Relaxed structures: R-3c Ni3C(10-14) on P-4m2 AlGaAs2(112) [zincblende (110)]

3 cells of Ni3C(10-14) on 2 of AlGaAs2(112), with [3-2-1-1] along [11-1]; the film is strained by +1.5% and −3.4% in the plane and +0.7% along its normal. The learned potential PET-MAD placed the film on the substrate, for up to three pairs of terminations. DFT then relaxed up to 6 Å on each side of the interface, with the rest of the substrate held and the rest of the film rigid, and the same atoms of each slab alone.

The interface (22 Al, 44 As, 30 C, 22 Ga and 90 Ni atoms), relaxed in r2SCAN+rVV10:
208
Lattice="0 8.0066 0 -11.3021 0 0 0 0 46.08" pbc="T T F"
As -7.258 1.961 6.569
As -1.607 1.961 6.569
As -7.23 5.956 6.578
As -1.579 5.956 6.578
Al -6.07 7.971 7.243
Al -0.419 7.971 7.243
Ga -6.07 3.949 7.254
Ga -0.419 3.949 7.254
Ga -8.463 1.949 8.727
Ga -2.812 1.949 8.727
Al -8.463 5.964 8.702
Al -2.811 5.964 8.702
As -9.878 3.96 8.827
As -4.227 3.96 8.827
As -9.885 7.957 8.813
As -4.234 7.957 8.813
As -7.082 1.963 10.795
As -1.431 1.963 10.795
Al -5.661 3.962 10.823
Al -0.01 3.962 10.823
As -7.097 5.951 10.775
As -1.446 5.951 10.775
Ga -5.672 7.954 10.821
Ga -0.021 7.954 10.821
Al -8.477 1.95 12.803
Al -2.825 1.95 12.803
As -9.889 3.95 12.801
As -4.238 3.95 12.801
Ga -8.477 5.953 12.803
Ga -2.825 5.953 12.803
As -9.889 7.957 12.805
As -4.238 7.957 12.805
As -7.064 1.955 14.803
As -1.413 1.955 14.803
Ga -5.651 3.959 14.805
Ga 0 3.959 14.805
As -7.064 5.963 14.807
As -1.413 5.963 14.807
Al -5.651 7.962 14.805
Al 0 7.962 14.805
Ga -8.477 1.965 16.806
Ga -2.825 1.965 16.806
As -9.889 3.969 16.809
As -4.238 3.969 16.809
Al -8.477 5.968 16.806
Al -2.825 5.968 16.806
As -9.889 7.968 16.804
As -4.238 7.968 16.804
As -7.064 1.974 18.81
As -1.413 1.974 18.81
Al -5.651 3.974 18.808
Al 0 3.974 18.808
As -7.064 5.973 18.806
As -1.413 5.973 18.806
Ga -5.651 7.977 18.808
Ga 0 7.977 18.808
Al -8.477 1.98 20.81
Al -2.825 1.98 20.81
As -9.889 3.979 20.808
As -4.238 3.979 20.808
Ga -8.477 5.983 20.81
Ga -2.825 5.983 20.81
As -9.889 7.987 20.812
As -4.238 7.987 20.812
As -1.344 1.962 22.716
Ga -0.05 4.025 22.72
As -7.032 1.961 22.839
Ga -5.686 4.001 22.834
As -1.406 6.018 22.79
Al -5.681 7.926 22.805
Al -11.254 7.975 22.829
As -7.125 5.98 22.881
Ga -2.972 1.867 24.471
As -9.874 4.044 24.616
Ga -8.517 2.028 24.777
As -4.214 3.93 24.822
Al -2.748 5.898 24.817
As -4.265 7.832 24.775
As -9.925 0.032 24.899
Al -8.484 6.054 24.973
As -1.906 1.577 26.619
Al -10.932 3.916 26.751
As -1.372 5.619 26.904
Ga -11.035 0.531 27.133
Ga -4.646 0.067 27.22
As -8.102 2.546 27.273
Al -4.047 3.609 27.292
As -7.385 6.117 27.265
Ni -8.788 0.326 27.949
Ni -1.965 7.612 27.906
Ni -5.829 2.058 28.016
Ni -1.504 3.307 28.01
Ni -5.157 5.77 27.999
Ni -9.144 4.625 28.054
Ni -3.341 1.576 28.586
Ni -10.262 2.42 28.552
Ni -10.954 6.681 28.59
Ni -6.899 4.174 28.687
Ni -2.766 5.227 28.73
Ni -6.496 7.769 28.744
C -9.944 5.45 29.545
C -8.084 0.177 29.648
C -2.419 0.214 29.606
Ni -0.742 0.986 29.638
C -0.524 2.79 29.578
Ni -4.524 3.68 29.64
Ni -8.345 6.356 29.597
Ni -4.05 7.35 29.594
Ni -7.825 2.003 29.661
C -6.144 2.804 29.687
Ni -0.263 4.596 29.68
C -4.328 5.53 29.654
Ni -9.767 0.438 30.397
Ni -5.284 1.333 30.415
Ni -2.188 3.118 30.424
Ni -9.12 4.001 30.449
Ni -5.99 5.802 30.432
Ni -1.561 6.726 30.39
Ni -10.38 6.175 31.234
Ni -2.827 0.836 31.29
Ni -11.041 2.635 31.277
Ni -6.598 3.526 31.329
Ni -3.491 5.337 31.308
Ni -7.267 8.003 31.303
Ni -0.461 0.343 32.116
C -10.147 1.198 32.078
C -4.485 1.201 32.101
Ni -8.533 2.056 32.11
Ni -4.223 3.014 32.115
C -8.273 3.876 32.098
C -2.606 3.871 32.082
Ni -0.993 4.736 32.102
Ni -8.015 5.691 32.088
C -6.389 6.539 32.099
C -0.725 6.542 32.069
Ni -4.77 7.399 32.097
Ni -6.145 1.554 32.91
Ni -1.727 2.432 32.907
Ni -9.927 4.224 32.908
Ni -5.494 5.103 32.913
Ni -2.376 6.89 32.908
Ni -9.28 7.757 32.908
Ni -3.678 1.046 33.77
Ni -10.569 1.919 33.769
Ni -7.445 3.715 33.77
Ni -3.034 4.588 33.769
Ni -11.212 6.383 33.77
Ni -6.801 7.257 33.769
Ni -1.181 0.456 34.588
Ni -8.187 1.418 34.588
C -6.567 2.27 34.587
C -0.913 2.271 34.589
Ni -4.948 3.125 34.588
Ni -0.652 4.087 34.588
C -10.334 4.938 34.587
C -4.68 4.94 34.589
Ni -8.716 5.794 34.588
Ni -4.419 6.755 34.588
C -8.448 7.609 34.589
C -2.8 7.607 34.587
Ni -5.683 0.822 35.394
Ni -2.572 2.622 35.396
Ni -9.45 3.491 35.394
Ni -6.339 5.291 35.396
Ni -1.915 6.159 35.394
Ni -10.107 7.96 35.396
Ni -3.212 0.327 36.26
Ni -0.094 2.121 36.261
Ni -6.979 2.996 36.26
Ni -3.861 4.79 36.261
Ni -10.747 5.665 36.26
Ni -7.628 7.459 36.261
Ni -8.89 1.526 37.044
Ni -4.61 2.495 37.046
Ni -1.356 4.195 37.044
Ni -8.377 5.164 37.046
Ni -5.123 6.864 37.044
Ni -0.842 7.833 37.046
C -10.517 0.673 37.076
C -4.869 0.677 37.076
C -8.637 3.346 37.076
C -2.982 3.342 37.076
C -6.749 6.011 37.076
C -1.102 6.014 37.076
Ni -6.506 1.006 37.926
Ni -2.126 1.907 37.925
Ni -10.274 3.674 37.926
Ni -5.893 4.575 37.925
Ni -2.739 6.343 37.926
Ni -9.661 7.244 37.925
Ni -4.05 0.555 38.747
Ni -10.905 1.41 38.746
Ni -7.817 3.224 38.747
Ni -3.37 4.079 38.746
Ni -0.283 5.893 38.747
Ni -7.137 6.747 38.746
Ni -8.486 0.812 39.419
Ni -5.416 2.643 39.418
Ni -0.951 3.481 39.419
Ni -9.184 5.312 39.418
Ni -4.718 6.149 39.419
Ni -1.649 7.981 39.418
C -1.225 1.715 39.537
C -6.988 1.795 39.537
C -4.992 4.384 39.537
C -10.755 4.464 39.537
C -8.759 7.053 39.537
C -3.221 7.133 39.537

The strained slab of R-3c Ni3C(10-14) alone (30 C and 90 Ni atoms), relaxed in r2SCAN+rVV10:
120
Lattice="0 8.0066 0 -11.3021 0 0 0 0 25.6" pbc="T T F"
Ni -9.148 0.447 7.089
Ni -5.542 1.899 7.089
Ni -1.615 3.117 7.089
Ni -9.309 4.566 7.089
Ni -5.381 5.786 7.089
Ni -1.775 7.237 7.089
Ni -3.27 1.606 7.802
Ni -10.169 2.497 7.81
Ni -7.036 4.275 7.802
Ni -2.634 5.167 7.81
Ni -10.804 6.944 7.802
Ni -6.401 7.836 7.81
C -8.055 0.134 8.459
C -2.431 0.153 8.463
C -6.198 2.822 8.463
C -0.521 2.802 8.458
C -9.966 5.491 8.462
C -4.288 5.471 8.459
Ni -0.76 0.982 8.557
Ni -7.833 1.987 8.563
Ni -4.527 3.651 8.556
Ni -0.298 4.655 8.563
Ni -8.294 6.319 8.556
Ni -4.066 7.324 8.564
Ni -9.723 0.486 9.427
Ni -5.311 1.367 9.428
Ni -2.189 3.154 9.427
Ni -9.079 4.036 9.428
Ni -5.956 5.823 9.427
Ni -1.544 6.705 9.428
Ni -2.824 0.824 10.235
Ni -11.063 2.651 10.234
Ni -6.591 3.493 10.234
Ni -3.528 5.319 10.234
Ni -10.359 6.162 10.234
Ni -7.296 7.988 10.234
Ni -0.468 0.357 11.084
C -10.156 1.232 11.059
C -4.466 1.204 11.062
Ni -8.515 2.058 11.081
Ni -4.235 3.026 11.084
C -8.233 3.873 11.062
C -2.621 3.901 11.059
Ni -0.98 4.727 11.081
Ni -8.002 5.695 11.084
C -0.698 6.542 11.062
C -6.389 6.569 11.059
Ni -4.748 7.396 11.081
Ni -6.14 1.544 11.878
Ni -1.743 2.437 11.879
Ni -9.907 4.213 11.878
Ni -5.51 5.106 11.879
Ni -2.372 6.881 11.878
Ni -9.278 7.774 11.878
Ni -3.677 1.049 12.738
Ni -10.569 1.922 12.736
Ni -7.445 3.718 12.738
Ni -3.034 4.591 12.736
Ni -11.212 6.387 12.738
Ni -6.801 7.26 12.736
Ni -1.181 0.459 13.556
Ni -8.186 1.421 13.556
C -6.567 2.273 13.555
C -0.913 2.274 13.557
Ni -4.948 3.128 13.556
Ni -0.652 4.09 13.556
C -10.334 4.941 13.555
C -4.68 4.943 13.557
Ni -8.716 5.797 13.556
Ni -4.419 6.759 13.556
C -8.447 7.612 13.557
C -2.799 7.61 13.555
Ni -5.682 0.825 14.362
Ni -2.572 2.625 14.364
Ni -9.45 3.494 14.362
Ni -6.339 5.294 14.364
Ni -1.915 6.163 14.362
Ni -10.106 7.963 14.364
Ni -3.212 0.33 15.228
Ni -0.093 2.124 15.229
Ni -6.979 2.999 15.228
Ni -3.861 4.793 15.229
Ni -10.747 5.668 15.228
Ni -7.628 7.462 15.229
C -10.516 0.676 16.044
C -4.869 0.68 16.044
Ni -8.89 1.529 16.012
Ni -4.61 2.498 16.013
C -8.637 3.349 16.044
C -2.982 3.345 16.044
Ni -1.355 4.198 16.012
Ni -8.377 5.167 16.013
C -6.749 6.014 16.044
C -1.102 6.018 16.044
Ni -5.123 6.867 16.012
Ni -0.842 7.836 16.013
Ni -6.506 1.009 16.894
Ni -2.126 1.91 16.893
Ni -10.274 3.678 16.894
Ni -5.893 4.579 16.893
Ni -2.739 6.346 16.894
Ni -9.661 7.247 16.893
Ni -4.05 0.558 17.715
Ni -10.905 1.413 17.714
Ni -7.817 3.227 17.715
Ni -3.37 4.082 17.714
Ni -0.282 5.896 17.715
Ni -7.137 6.75 17.714
Ni -8.486 0.815 18.387
Ni -5.416 2.646 18.386
Ni -0.951 3.484 18.387
Ni -9.184 5.315 18.386
Ni -4.718 6.153 18.387
Ni -1.649 7.984 18.386
C -1.224 1.718 18.505
C -6.988 1.798 18.505
C -4.992 4.387 18.505
C -10.755 4.467 18.505
C -8.759 7.056 18.505
C -3.22 7.136 18.505

The interface (22 Al, 44 As, 30 C, 22 Ga and 90 Ni atoms), relaxed in r2SCAN+rVV10:
208
Lattice="0 8.0066 0 -11.3021 0 0 0 0 46.08" pbc="T T F"
As -7.258 1.961 6.505
As -1.607 1.961 6.505
As -7.23 5.956 6.514
As -1.579 5.956 6.514
Ga -6.07 3.949 7.191
Ga -0.419 3.949 7.191
Al -6.07 7.971 7.179
Al -0.419 7.971 7.179
Al -8.463 5.964 8.639
Al -2.811 5.964 8.639
Ga -8.463 1.949 8.664
Ga -2.812 1.949 8.664
As -9.885 7.957 8.749
As -4.234 7.957 8.749
As -9.878 3.96 8.763
As -4.227 3.96 8.763
As -7.082 1.963 10.731
As -1.431 1.963 10.731
As -7.097 5.951 10.712
As -1.446 5.951 10.712
Al -5.661 3.962 10.759
Al -0.01 3.962 10.759
Ga -5.672 7.954 10.757
Ga -0.021 7.954 10.757
Al -8.477 1.95 12.74
Al -2.825 1.95 12.74
As -9.889 3.95 12.738
As -4.238 3.95 12.738
Ga -8.477 5.953 12.74
Ga -2.825 5.953 12.74
As -9.889 7.957 12.742
As -4.238 7.957 12.742
As -7.064 1.955 14.739
As -1.413 1.955 14.739
Ga -5.651 3.959 14.741
Ga 0 3.959 14.741
As -7.064 5.963 14.743
As -1.413 5.963 14.743
Al -5.651 7.962 14.741
Al 0 7.962 14.741
Ga -8.477 1.965 16.743
Ga -2.825 1.965 16.743
As -9.889 3.969 16.745
As -4.238 3.969 16.745
Al -8.477 5.968 16.743
Al -2.825 5.968 16.743
As -9.889 7.968 16.741
As -4.238 7.968 16.741
As -7.064 1.974 18.747
As -1.413 1.974 18.747
Al -5.651 3.974 18.745
Al 0 3.974 18.745
As -7.064 5.973 18.742
As -1.413 5.973 18.742
Ga -5.651 7.977 18.745
Ga 0 7.977 18.745
Al -8.477 1.98 20.746
Al -2.825 1.98 20.746
As -9.889 3.979 20.744
As -4.238 3.979 20.744
Ga -8.477 5.983 20.746
Ga -2.825 5.983 20.746
As -9.889 7.987 20.748
As -4.238 7.987 20.748
As -1.309 1.992 22.62
As -7.036 1.984 22.738
Ga -5.682 4.027 22.75
Al -5.712 7.933 22.717
Ga -11.26 4.021 22.763
As -7.156 5.975 22.801
As -1.409 5.982 22.777
Al -11.284 7.962 22.752
Ga -2.932 1.943 24.367
As -4.23 7.914 24.634
Ga -8.489 1.98 24.695
As -4.219 4.003 24.717
As -9.901 0.011 24.773
As -9.902 3.958 24.812
Al -8.522 5.993 24.881
Al -2.734 5.978 24.853
As -1.814 1.923 26.474
Al -0.165 3.712 26.704
Ga -11.207 0.449 26.795
As -7.165 1.937 26.777
Ga -4.916 0.488 26.881
Al -4.967 3.304 26.943
As -7.142 5.926 26.912
As -1.275 5.907 26.902
Ni -7.063 3.994 28.118
Ni -6.74 7.8 28.139
Ni -3.356 1.685 28.215
Ni -10.303 2.377 28.409
Ni -2.836 5.029 28.375
Ni -11.061 6.845 28.436
Ni -8.494 6.266 28.834
Ni -4.21 7.293 28.913
Ni -0.999 0.972 29.044
Ni -7.904 1.857 29.015
Ni -0.369 4.55 29.03
C -8.284 0.062 29.104
C -2.646 0.189 29.094
C -0.609 2.759 29.146
C -10.075 5.438 29.082
C -4.427 5.481 29.08
Ni -4.689 3.664 29.223
C -6.291 2.767 29.254
Ni -5.414 1.282 29.841
Ni -9.164 4.013 29.795
Ni -6.109 5.827 29.793
Ni -9.887 0.427 29.86
Ni -2.261 3.099 29.918
Ni -1.811 6.713 29.853
Ni -7.406 7.949 30.729
Ni -2.997 0.84 30.774
Ni -11.163 2.649 30.83
Ni -6.756 3.56 30.807
Ni -3.687 5.317 30.802
Ni -10.502 6.13 30.768
Ni -0.606 0.334 31.528
Ni -8.67 2.039 31.501
C -8.444 3.861 31.544
Ni -1.155 4.741 31.543
C -6.531 6.501 31.521
C -0.888 6.54 31.512
Ni -4.924 7.376 31.543
C -10.285 1.175 31.572
C -4.657 1.178 31.567
Ni -4.375 2.988 31.601
C -2.761 3.861 31.557
Ni -8.154 5.67 31.564
Ni -6.31 1.542 32.364
Ni -1.878 2.418 32.386
Ni -10.076 4.219 32.368
Ni -5.639 5.093 32.374
Ni -2.53 6.892 32.366
Ni -9.411 7.744 32.369
Ni -3.838 1.033 33.243
Ni -7.613 3.695 33.229
Ni -3.175 4.59 33.239
Ni -0.063 6.373 33.214
Ni -6.947 7.239 33.216
Ni -10.698 1.897 33.253
Ni -1.331 0.444 34.047
Ni -8.336 1.406 34.047
C -6.717 2.257 34.046
C -1.063 2.259 34.047
Ni -5.098 3.113 34.047
Ni -0.802 4.074 34.047
C -10.484 4.926 34.046
C -4.83 4.928 34.047
Ni -8.866 5.782 34.047
Ni -4.569 6.743 34.047
C -8.597 7.597 34.047
C -2.95 7.595 34.046
Ni -5.834 0.815 34.865
Ni -2.714 2.611 34.866
Ni -9.601 3.484 34.865
Ni -6.481 5.28 34.866
Ni -2.066 6.153 34.865
Ni -10.248 7.949 34.866
Ni -3.373 0.317 35.721
Ni -0.238 2.099 35.722
Ni -7.14 2.986 35.721
Ni -4.005 4.767 35.722
Ni -10.908 5.655 35.721
Ni -7.773 7.436 35.722
C -10.667 0.65 36.546
C -5.028 0.66 36.547
Ni -9.056 1.518 36.523
Ni -4.75 2.468 36.524
C -8.796 3.328 36.547
C -3.133 3.319 36.546
Ni -1.522 4.187 36.523
Ni -8.517 5.137 36.524
C -6.9 5.988 36.546
C -1.261 5.997 36.547
Ni -5.289 6.856 36.523
Ni -0.983 7.806 36.524
Ni -6.689 1.048 37.321
Ni -2.214 1.882 37.322
Ni -10.456 3.717 37.321
Ni -5.981 4.551 37.322
Ni -2.921 6.386 37.321
Ni -9.749 7.22 37.322
Ni -4.194 0.47 38.232
Ni -11.124 1.376 38.232
Ni -7.961 3.139 38.232
Ni -3.589 4.045 38.232
Ni -0.426 5.808 38.232
Ni -7.357 6.713 38.232
Ni -8.68 0.86 38.983
Ni -5.495 2.608 38.982
Ni -1.145 3.529 38.983
Ni -9.262 5.277 38.982
Ni -4.912 6.198 38.983
Ni -1.728 7.946 38.982
C -7.083 1.728 39.096
C -1.442 1.736 39.097
C -10.851 4.397 39.096
C -5.209 4.404 39.097
C -8.976 7.073 39.097
C -3.316 7.066 39.096
Ni -6.182 0.268 39.6
Ni -3.119 2.102 39.602
Ni -9.95 2.936 39.6
Ni -6.886 4.771 39.602
Ni -2.415 5.605 39.6
Ni -10.654 7.44 39.602

The strained slab of R-3c Ni3C(10-14) alone (30 C and 90 Ni atoms), relaxed in r2SCAN+rVV10:
120
Lattice="0 8.0066 0 -11.3021 0 0 0 0 25.6" pbc="T T F"
Ni -3.464 1.591 7.225
Ni -10.312 2.442 7.232
Ni -7.231 4.26 7.226
Ni -2.777 5.11 7.232
Ni -10.999 6.929 7.225
Ni -6.544 7.779 7.232
C -8.216 0.133 7.724
C -2.572 0.136 7.727
C -6.34 2.805 7.727
C -0.682 2.802 7.724
C -10.107 5.474 7.727
C -4.449 5.471 7.724
Ni -0.985 1.01 7.878
Ni -7.927 1.923 7.891
Ni -4.752 3.679 7.878
Ni -0.392 4.592 7.891
Ni -8.52 6.348 7.878
Ni -4.16 7.261 7.891
Ni -9.834 0.494 8.611
Ni -5.459 1.404 8.614
Ni -2.299 3.163 8.611
Ni -9.226 4.073 8.614
Ni -6.066 5.832 8.612
Ni -1.692 6.742 8.615
Ni -2.97 0.8 9.531
Ni -11.229 2.639 9.529
Ni -6.737 3.468 9.531
Ni -3.695 5.307 9.529
Ni -10.504 6.137 9.531
Ni -7.462 7.976 9.529
Ni -0.6 0.341 10.334
C -10.295 1.216 10.297
C -4.624 1.202 10.299
Ni -8.677 2.063 10.33
Ni -4.367 3.009 10.334
C -8.392 3.87 10.299
C -2.761 3.885 10.297
Ni -1.142 4.732 10.33
Ni -8.134 5.678 10.334
C -0.857 6.539 10.299
C -6.528 6.554 10.298
Ni -4.91 7.4 10.33
Ni -6.29 1.539 11.117
Ni -1.89 2.429 11.119
Ni -10.058 4.208 11.117
Ni -5.657 5.098 11.119
Ni -2.523 6.877 11.117
Ni -9.425 7.767 11.119
Ni -3.834 1.04 11.996
Ni -10.713 1.912 11.995
Ni -7.601 3.708 11.996
Ni -3.179 4.581 11.995
Ni -0.066 6.377 11.996
Ni -6.946 7.25 11.995
Ni -1.336 0.445 12.796
Ni -8.342 1.407 12.796
C -6.722 2.259 12.795
C -1.068 2.26 12.797
Ni -5.104 3.114 12.796
Ni -0.807 4.076 12.796
C -10.49 4.927 12.795
C -4.835 4.929 12.797
Ni -8.871 5.783 12.796
Ni -4.574 6.745 12.796
C -8.603 7.598 12.797
C -2.955 7.596 12.795
Ni -5.839 0.816 13.614
Ni -2.719 2.612 13.615
Ni -9.606 3.485 13.614
Ni -6.487 5.281 13.615
Ni -2.072 6.154 13.614
Ni -10.254 7.95 13.615
Ni -3.378 0.319 14.471
Ni -0.243 2.1 14.471
Ni -7.146 2.987 14.471
Ni -4.011 4.769 14.471
Ni -10.913 5.656 14.471
Ni -7.778 7.438 14.471
C -10.673 0.651 15.296
C -5.034 0.661 15.296
Ni -9.062 1.519 15.272
Ni -4.755 2.47 15.273
C -8.801 3.33 15.296
C -3.138 3.32 15.296
Ni -1.527 4.188 15.272
Ni -8.523 5.138 15.273
C -6.905 5.989 15.296
C -1.266 5.998 15.296
Ni -5.294 6.857 15.272
Ni -0.988 7.807 15.273
Ni -6.694 1.049 16.071
Ni -2.219 1.883 16.071
Ni -10.461 3.718 16.071
Ni -5.987 4.552 16.071
Ni -2.927 6.387 16.071
Ni -9.754 7.221 16.071
Ni -4.199 0.471 16.982
Ni -11.129 1.377 16.981
Ni -7.966 3.14 16.982
Ni -3.595 4.046 16.981
Ni -0.432 5.809 16.982
Ni -7.362 6.715 16.981
Ni -8.685 0.861 17.733
Ni -5.5 2.61 17.731
Ni -1.15 3.53 17.733
Ni -9.268 5.279 17.731
Ni -4.918 6.199 17.733
Ni -1.733 7.947 17.731
C -7.089 1.73 17.845
C -1.447 1.737 17.846
C -10.856 4.399 17.845
C -5.214 4.406 17.846
C -8.982 7.074 17.846
C -3.321 7.067 17.845
Ni -6.188 0.269 18.349
Ni -9.955 2.938 18.349
Ni -2.42 5.606 18.349
Ni -3.124 2.104 18.352
Ni -6.892 4.772 18.352
Ni -10.659 7.441 18.352

The interface (22 Al, 44 As, 30 C, 22 Ga and 90 Ni atoms), relaxed in r2SCAN+rVV10:
208
Lattice="0 8.0066 0 -11.3021 0 0 0 0 48" pbc="T T F"
As -7.258 1.961 7.33
As -1.607 1.961 7.33
As -7.23 5.956 7.339
As -1.579 5.956 7.339
Ga -6.07 3.949 8.015
Ga -0.419 3.949 8.015
Al -6.07 7.971 8.004
Al -0.419 7.971 8.004
Ga -8.463 1.949 9.488
Ga -2.812 1.949 9.488
Al -8.463 5.964 9.463
Al -2.811 5.964 9.463
As -9.878 3.96 9.588
As -4.227 3.96 9.588
As -9.885 7.957 9.574
As -4.234 7.957 9.574
As -7.097 5.951 11.536
As -1.446 5.951 11.536
As -7.082 1.963 11.555
As -1.431 1.963 11.555
Al -5.661 3.962 11.584
Al -0.01 3.962 11.584
Ga -5.672 7.954 11.582
Ga -0.021 7.954 11.582
Al -8.477 1.95 13.564
Al -2.825 1.95 13.564
As -9.889 3.95 13.562
As -4.238 3.95 13.562
Ga -8.477 5.953 13.564
Ga -2.825 5.953 13.564
As -9.889 7.957 13.566
As -4.238 7.957 13.566
As -7.064 1.955 15.564
As -1.413 1.955 15.564
Ga -5.651 3.959 15.566
Ga 0 3.959 15.566
As -7.064 5.963 15.568
As -1.413 5.963 15.568
Al -5.651 7.962 15.566
Al 0 7.962 15.566
Ga -8.477 1.965 17.567
Ga -2.825 1.965 17.567
As -9.889 3.969 17.57
As -4.238 3.969 17.57
Al -8.477 5.968 17.567
Al -2.825 5.968 17.567
As -9.889 7.968 17.565
As -4.238 7.968 17.565
As -7.064 1.974 19.571
As -1.413 1.974 19.571
Al -5.651 3.974 19.569
Al 0 3.974 19.569
As -7.064 5.973 19.567
As -1.413 5.973 19.567
Ga -5.651 7.977 19.569
Ga 0 7.977 19.569
Al -8.477 1.98 21.571
Al -2.825 1.98 21.571
As -9.889 3.979 21.569
As -4.238 3.979 21.569
Ga -8.477 5.983 21.571
Ga -2.825 5.983 21.571
As -9.889 7.987 21.573
As -4.238 7.987 21.573
As -7.019 1.953 23.537
Al -0.013 7.981 23.547
As -1.428 1.976 23.576
Ga -5.636 3.97 23.581
Ga -0.031 3.992 23.562
As -7.015 5.975 23.551
As -1.431 5.997 23.588
Al -5.599 7.965 23.596
Ga -8.564 1.989 25.411
As -9.9 3.985 25.54
Al -8.427 5.906 25.518
As -9.812 7.92 25.471
Ga -2.877 1.994 25.571
As -4.25 4.004 25.6
Al -2.804 5.938 25.625
As -4.223 7.958 25.637
As -7.018 2.339 27.315
Ga -5.92 0.045 27.391
As -1.193 2.013 27.352
Ga -11.288 7.78 27.394
As -1.385 5.726 27.588
As -7.273 5.998 27.692
Al -10.923 4.046 27.794
Al -5.413 4.181 27.758
C -7.852 2.418 29.139
C -1.955 2.53 29.191
C -9.646 5.133 29.219
Ni -2.401 4.302 29.31
C -3.998 5.087 29.264
Ni -5.458 6.149 29.283
Ni -9.794 6.967 29.268
Ni -1.615 0.761 29.411
Ni -6.113 1.643 29.386
Ni -9.339 3.391 29.483
C -0.068 7.758 29.45
C -5.58 7.947 29.471
Ni -7.96 5.577 29.953
Ni -1.214 6.41 30.018
Ni -3.959 0.138 30.136
Ni -8.575 1.013 30.105
Ni -0.355 2.895 30.123
Ni -4.768 3.679 30.095
Ni -7.269 3.216 30.831
Ni -2.847 2.362 30.86
Ni -10.433 5.091 30.925
Ni -3.564 5.852 30.936
Ni -11.008 0.607 30.997
Ni -6.621 7.697 30.957
C -5.674 3.576 31.741
Ni -5.911 5.388 31.748
C -7.52 6.235 31.709
Ni -2.072 0.088 31.787
C -9.37 0.943 31.797
C -3.69 0.967 31.777
Ni -5.342 1.769 31.758
Ni -9.657 2.756 31.817
C -11.275 3.649 31.777
Ni -1.621 4.451 31.757
C -1.902 6.261 31.753
Ni -9.115 7.123 31.76
Ni -8.393 4.814 32.538
Ni -7.707 1.285 32.56
Ni -0.834 2.176 32.584
Ni -3.995 3.919 32.567
Ni -0.226 6.607 32.562
Ni -4.587 7.501 32.578
Ni -3.322 1.662 33.449
Ni -6.452 3.447 33.427
Ni -2.673 6.112 33.438
Ni -7.085 6.977 33.412
Ni -10.202 0.779 33.456
Ni -10.862 4.341 33.451
Ni -1.399 0.182 34.242
Ni -5.696 1.144 34.242
C -7.316 1.996 34.241
C -1.668 1.997 34.242
Ni -8.934 2.851 34.242
Ni -1.929 3.813 34.242
C -9.203 4.666 34.242
C -3.548 4.665 34.241
Ni -5.167 5.52 34.242
Ni -9.463 6.482 34.242
C -11.083 7.333 34.241
C -5.435 7.335 34.242
Ni -8.199 0.553 35.06
Ni -0.017 2.349 35.06
Ni -4.432 3.222 35.06
Ni -7.552 5.018 35.06
Ni -0.664 5.891 35.06
Ni -3.784 7.687 35.06
Ni -10.66 0.06 35.912
Ni -2.498 1.838 35.913
Ni -6.893 2.729 35.912
Ni -10.033 4.507 35.913
Ni -3.125 5.397 35.912
Ni -6.265 7.176 35.913
C -8.992 0.4 36.736
C -3.372 0.377 36.735
Ni -4.989 1.247 36.717
Ni -9.27 2.215 36.718
C -10.907 3.046 36.735
C -5.225 3.069 36.736
Ni -1.222 3.916 36.717
Ni -5.503 4.884 36.718
C -7.139 5.715 36.735
C -1.457 5.738 36.736
Ni -8.757 6.584 36.717
Ni -1.735 7.553 36.718
Ni -7.347 0.78 37.561
Ni -0.513 1.62 37.558
Ni -3.579 3.449 37.561
Ni -8.048 4.289 37.558
Ni -11.114 6.118 37.561
Ni -4.281 6.958 37.558
Ni -9.836 0.233 38.368
Ni -2.936 1.118 38.368
Ni -6.069 2.902 38.368
Ni -10.47 3.786 38.368
Ni -2.302 5.571 38.368
Ni -6.703 6.455 38.368
Ni -5.282 0.622 39.243
Ni -8.583 2.288 39.24
Ni -1.515 3.291 39.243
Ni -4.816 4.956 39.24
Ni -9.05 5.96 39.243
Ni -1.049 7.625 39.24
C -6.946 1.444 39.322
C -1.269 1.464 39.318
C -8.803 4.133 39.318
C -3.179 4.113 39.322
C -10.714 6.782 39.322
C -5.036 6.802 39.318
Ni -10.917 1.794 39.982
Ni -4.041 2.661 39.982
Ni -7.15 4.462 39.982
Ni -0.273 5.33 39.982
Ni -3.382 7.131 39.982
Ni -7.808 7.999 39.982
Ni -2.365 1.169 40.699
Ni -6.307 2.385 40.7
Ni -9.9 3.838 40.699
Ni -2.54 5.054 40.7
Ni -6.132 6.507 40.699
Ni -10.075 7.723 40.7
